Relaxed structures: Pm-3m PrMg(100) on Pmn21 Cu3PSe4(010)

10 cells of PrMg(100) on 3 of Cu3PSe4(010), with [010] along [100]; the film is strained by −2.3% and −2.4% in the plane and +4.0% along its normal. The learned potential PET-MAD placed the film on the substrate, for up to three pairs of terminations. DFT then relaxed up to 6 Å on each side of the interface, with the rest of the substrate held and the rest of the film rigid, and the same atoms of each slab alone.

The strained slab of Pm-3m PrMg(100) alone (30 Mg and 30 Pr atoms), relaxed in r2SCAN+rVV10:
60
Lattice="0 7.6379 0 -19.0695 0 0 0 0 24" pbc="T T F"
Pr -18.062 0.134 7.035
Pr -14.248 0.134 7.035
Pr -10.434 0.134 7.035
Pr -6.62 0.134 7.035
Pr -2.806 0.134 7.035
Pr -18.062 3.953 7.035
Pr -14.248 3.953 7.035
Pr -10.434 3.953 7.035
Pr -6.62 3.953 7.035
Pr -2.806 3.953 7.035
Mg -16.155 2.044 8.956
Mg -12.341 2.044 8.956
Mg -8.527 2.044 8.956
Mg -4.713 2.044 8.956
Mg -0.899 2.044 8.956
Mg -16.155 5.863 8.956
Mg -12.341 5.863 8.956
Mg -8.527 5.863 8.956
Mg -4.713 5.863 8.956
Mg -0.899 5.863 8.956
Pr -18.061 0.135 10.931
Pr -14.248 0.135 10.931
Pr -10.434 0.135 10.931
Pr -6.62 0.135 10.931
Pr -2.806 0.135 10.931
Pr -18.061 3.953 10.931
Pr -14.248 3.953 10.931
Pr -10.434 3.953 10.931
Pr -6.62 3.953 10.931
Pr -2.806 3.953 10.931
Mg -16.155 2.044 12.946
Mg -12.341 2.044 12.946
Mg -8.527 2.044 12.946
Mg -4.713 2.044 12.946
Mg -0.899 2.044 12.946
Mg -16.155 5.863 12.946
Mg -12.341 5.863 12.946
Mg -8.527 5.863 12.946
Mg -4.713 5.863 12.946
Mg -0.899 5.863 12.946
Pr -18.064 0.135 15.055
Pr -14.25 0.135 15.055
Pr -10.436 0.135 15.055
Pr -6.622 0.135 15.055
Pr -2.808 0.135 15.055
Pr -18.064 3.953 15.055
Pr -14.25 3.953 15.055
Pr -10.436 3.953 15.055
Pr -6.622 3.953 15.055
Pr -2.808 3.953 15.055
Mg -16.155 2.041 17.178
Mg -12.342 2.041 17.178
Mg -8.528 2.041 17.178
Mg -4.714 2.041 17.178
Mg -0.9 2.041 17.178
Mg -16.155 5.86 17.178
Mg -12.342 5.86 17.178
Mg -8.528 5.86 17.178
Mg -4.714 5.86 17.178
Mg -0.9 5.86 17.178

The interface (72 Cu, 30 Mg, 24 P, 30 Pr and 96 Se atoms), relaxed in r2SCAN+rVV10:
252
Lattice="0 7.6379 0 -19.0695 0 0 0 0 50.4" pbc="T T F"
Se -13.374 2.011 6.888
Se -7.018 2.011 6.888
Se -0.661 2.011 6.888
Se -13.383 5.642 6.896
Se -7.027 5.642 6.896
Se -0.67 5.642 6.896
Cu -15.476 1.846 7.817
Cu -9.119 1.846 7.817
Cu -2.763 1.846 7.817
Se -16.755 3.816 7.788
Se -10.398 3.816 7.788
Se -4.042 3.816 7.788
Cu -15.487 5.785 7.817
Cu -9.131 5.785 7.817
Cu -2.774 5.785 7.817
P -19.023 3.826 8.024
P -12.667 3.826 8.024
P -6.31 3.826 8.024
Cu -12.952 0.007 8.181
Cu -6.596 0.007 8.181
Cu -0.239 0.007 8.181
Se -16.771 -0.001 8.382
Se -10.415 -0.001 8.382
Se -4.058 -0.001 8.382
Cu -15.868 3.82 10.041
Cu -9.511 3.82 10.041
Cu -3.155 3.82 10.041
Se -13.462 3.821 10.161
Se -7.106 3.821 10.161
Se -0.749 3.821 10.161
P -15.877 0.001 10.44
P -9.52 0.001 10.44
P -3.164 0.001 10.44
Se -13.608 -0.001 10.475
Se -7.252 -0.001 10.475
Se -0.895 -0.001 10.475
Cu -18.982 1.963 11.37
Cu -12.626 1.963 11.37
Cu -6.269 1.963 11.37
Cu -18.983 5.675 11.374
Cu -12.626 5.675 11.374
Cu -6.27 5.675 11.374
Se -16.613 1.857 11.463
Se -10.257 1.857 11.463
Se -3.9 1.857 11.463
Se -16.613 5.781 11.463
Se -10.257 5.781 11.463
Se -3.9 5.781 11.463
Se -13.435 1.962 13.621
Se -7.079 1.962 13.621
Se -0.722 1.962 13.621
Se -13.435 5.676 13.621
Se -7.079 5.676 13.621
Se -0.722 5.676 13.621
Cu -15.8 1.874 13.72
Cu -9.443 1.874 13.72
Cu -3.087 1.874 13.72
Cu -15.8 5.764 13.72
Cu -9.443 5.764 13.72
Cu -3.087 5.764 13.72
P -19.048 3.819 14.711
Se -16.782 3.819 14.666
P -12.692 3.819 14.711
Se -10.425 3.819 14.666
P -6.335 3.819 14.711
Se -4.069 3.819 14.666
Cu -12.712 0 14.845
Cu -6.355 0 14.845
Cu 0.001 0 14.845
Se -16.67 0 14.903
Se -10.313 0 14.903
Se -3.957 0 14.903
Se -13.491 3.819 16.819
Se -7.135 3.819 16.819
Se -0.778 3.819 16.819
Cu -15.89 3.819 16.877
Cu -9.533 3.819 16.877
Cu -3.177 3.819 16.877
P -15.87 0 17.011
P -9.513 0 17.011
P -3.157 0 17.011
Se -13.604 0 17.056
Se -7.247 0 17.056
Se -0.891 0 17.056
Cu -18.978 1.945 18.002
Cu -12.622 1.945 18.002
Cu -6.265 1.945 18.002
Cu -18.978 5.693 18.002
Cu -12.622 5.693 18.002
Cu -6.265 5.693 18.002
Se -16.613 1.857 18.101
Se -10.257 1.857 18.101
Se -3.9 1.857 18.101
Se -16.613 5.781 18.101
Se -10.257 5.781 18.101
Se -3.9 5.781 18.101
Se -13.435 1.962 20.26
Se -7.079 1.962 20.26
Se -0.722 1.962 20.26
Se -13.435 5.676 20.26
Se -7.079 5.676 20.26
Se -0.722 5.676 20.26
Cu -15.8 1.874 20.359
Cu -9.443 1.874 20.359
Cu -3.087 1.874 20.359
Cu -15.8 5.764 20.359
Cu -9.443 5.764 20.359
Cu -3.087 5.764 20.359
P -19.048 3.819 21.35
Se -16.782 3.819 21.305
P -12.692 3.819 21.35
Se -10.425 3.819 21.305
P -6.335 3.819 21.35
Se -4.069 3.819 21.305
Se -16.67 0 21.542
Cu -12.712 0 21.484
Se -10.313 0 21.542
Cu -6.355 0 21.484
Se -3.957 0 21.542
Cu 0.001 0 21.484
Cu -15.89 3.819 23.516
Se -13.491 3.819 23.458
Cu -9.533 3.819 23.516
Se -7.135 3.819 23.458
Cu -3.177 3.819 23.516
Se -0.778 3.819 23.458
P -15.87 0 23.65
Se -13.604 0 23.695
P -9.513 0 23.65
Se -7.247 0 23.695
P -3.157 0 23.65
Se -0.891 0 23.695
Cu -18.978 1.945 24.641
Cu -12.622 1.945 24.641
Cu -6.265 1.945 24.641
Cu -18.978 5.693 24.641
Cu -12.622 5.693 24.641
Cu -6.265 5.693 24.641
Se -16.613 1.857 24.74
Se -10.257 1.857 24.74
Se -3.9 1.857 24.74
Se -16.613 5.781 24.74
Se -10.257 5.781 24.74
Se -3.9 5.781 24.74
Se -13.441 5.602 26.821
Se -0.723 1.959 26.942
Cu -15.777 5.439 26.927
Se -0.767 5.597 26.855
Cu -15.713 1.783 26.956
Cu -3.093 1.911 27.036
Se -13.379 2.001 26.953
Cu -9.328 2.099 27.011
Se -6.971 2.077 27.022
Cu -9.379 5.696 26.951
Se -7.015 5.748 26.96
Cu -3.167 5.855 26.994
Se -10.407 0.089 27.722
Se -16.617 7.44 27.921
Cu -18.981 7.577 27.912
Se -16.791 3.613 28
P -0.028 3.822 28.108
P -12.705 3.888 28.119
Se -10.406 3.926 28.131
Se -3.998 3.883 28.053
Cu -12.832 7.571 28.067
Cu -6.355 0.055 28.242
P -6.268 3.965 28.215
Se -3.914 0.064 28.33
P -10.141 7.422 29.883
Cu -16.08 4.59 30.046
P -16.208 6.81 30.048
Cu -13.363 4.553 30.121
Cu -3.577 4.828 30.221
Cu -10.629 5.265 30.168
Se -13.877 6.875 30.213
Se -0.553 7.16 30.235
Se -7.877 0.298 30.256
Cu -6.471 4.605 30.331
P -3.028 6.981 30.336
Mg -0.044 4.56 30.625
Se -11.424 1.531 30.698
Cu -7.779 2.539 30.78
Se -14.606 2.847 31.305
Mg -16.584 1.235 31.4
Se -2.198 3.267 31.451
Se -8.69 4.614 31.461
Cu -2.072 0.945 31.596
Cu -13.447 0.705 32.142
Se -5.675 1.805 32.448
Se -5.55 5.61 32.384
Mg -10.198 2.853 32.513
Se -18.089 2.904 32.808
Mg -11.123 0.003 32.936
Mg -15.869 4.354 32.851
Se -11.989 4.986 32.877
Mg -0.373 7.018 32.916
Mg -7.725 7.531 32.875
Mg -3.88 7.548 32.969
Mg -3.958 3.729 33.257
Cu -1.013 4.433 33.277
Se -16.475 6.974 33.322
Mg -7.319 3.603 33.387
Pr -13.061 2.542 34.405
Pr -13.836 6.487 34.598
Pr -1.639 1.917 34.916
Pr -9.769 5.339 34.928
Pr -17.011 1.599 35.239
Pr -17.875 5.255 35.231
Pr -5.751 1.66 35.44
Pr -5.77 5.675 35.447
Pr -9.521 1.55 35.535
Pr -2.08 5.853 35.502
Mg -15.174 3.897 37
Mg -11.716 7.434 37.123
Mg -11.615 3.712 37.247
Mg -3.839 3.578 37.252
Mg -7.698 3.745 37.289
Mg -0.075 7.611 37.328
Mg -3.832 0.005 37.405
Mg -0.171 3.505 37.411
Mg -7.737 7.341 37.386
Mg -15.314 7.413 37.4
Pr -17.251 1.758 39.32
Pr -13.437 1.758 39.32
Pr -9.623 1.758 39.32
Pr -5.809 1.758 39.32
Pr -1.995 1.758 39.32
Pr -17.251 5.577 39.32
Pr -13.437 5.577 39.32
Pr -9.623 5.577 39.32
Pr -5.809 5.577 39.32
Pr -1.995 5.577 39.32
Mg -15.34 3.666 41.404
Mg -11.527 3.666 41.404
Mg -7.713 3.666 41.404
Mg -3.899 3.666 41.404
Mg -0.085 3.666 41.404
Mg -15.34 7.485 41.404
Mg -11.527 7.485 41.404
Mg -7.713 7.485 41.404
Mg -3.899 7.485 41.404
Mg -0.085 7.485 41.404
Pr -17.25 1.757 43.36
Pr -13.436 1.757 43.36
Pr -9.622 1.757 43.36
Pr -5.808 1.757 43.36
Pr -1.994 1.757 43.36
Pr -17.25 5.576 43.36
Pr -13.436 5.576 43.36
Pr -9.622 5.576 43.36
Pr -5.808 5.576 43.36
Pr -1.994 5.576 43.36

The strained slab of Pm-3m PrMg(100) alone (30 Mg and 30 Pr atoms), relaxed in r2SCAN+rVV10:
60
Lattice="0 7.6379 0 -19.0695 0 0 0 0 24" pbc="T T F"
Mg -18.953 3.496 6.987
Mg -15.146 3.489 6.985
Mg -11.321 3.488 6.985
Mg -7.517 3.488 6.986
Mg -3.698 3.496 6.986
Mg -18.956 7.302 6.986
Mg -15.14 7.309 6.985
Mg -11.326 7.31 6.985
Mg -7.517 7.31 6.984
Mg -3.695 7.302 6.985
Pr -17.049 1.58 9.103
Pr -13.234 1.581 9.102
Pr -9.42 1.58 9.104
Pr -5.605 1.579 9.101
Pr -1.792 1.579 9.104
Pr -17.046 5.4 9.105
Pr -13.233 5.398 9.102
Pr -9.421 5.4 9.104
Pr -5.608 5.401 9.103
Pr -1.792 5.4 9.104
Mg -18.955 3.49 11.128
Mg -15.141 3.489 11.128
Mg -11.328 3.489 11.128
Mg -7.513 3.489 11.127
Mg -3.701 3.49 11.127
Mg -18.955 7.309 11.128
Mg -15.14 7.31 11.127
Mg -11.329 7.309 11.127
Mg -7.513 7.31 11.128
Mg -3.7 7.309 11.128
Pr -17.048 1.581 13.149
Pr -13.235 1.581 13.149
Pr -9.421 1.581 13.149
Pr -5.607 1.581 13.149
Pr -1.793 1.581 13.149
Pr -17.048 5.4 13.149
Pr -13.235 5.4 13.149
Pr -9.421 5.4 13.149
Pr -5.607 5.4 13.149
Pr -1.793 5.4 13.149
Mg -18.952 3.489 15.233
Mg -15.138 3.489 15.233
Mg -11.324 3.489 15.233
Mg -7.51 3.489 15.233
Mg -3.696 3.489 15.233
Mg -18.952 7.308 15.233
Mg -15.138 7.308 15.233
Mg -11.324 7.308 15.233
Mg -7.51 7.308 15.233
Mg -3.696 7.308 15.233
Pr -17.047 1.579 17.188
Pr -13.233 1.579 17.188
Pr -9.42 1.579 17.188
Pr -5.606 1.579 17.188
Pr -1.792 1.579 17.188
Pr -17.047 5.399 17.188
Pr -13.233 5.399 17.188
Pr -9.42 5.399 17.188
Pr -5.606 5.399 17.188
Pr -1.792 5.399 17.188
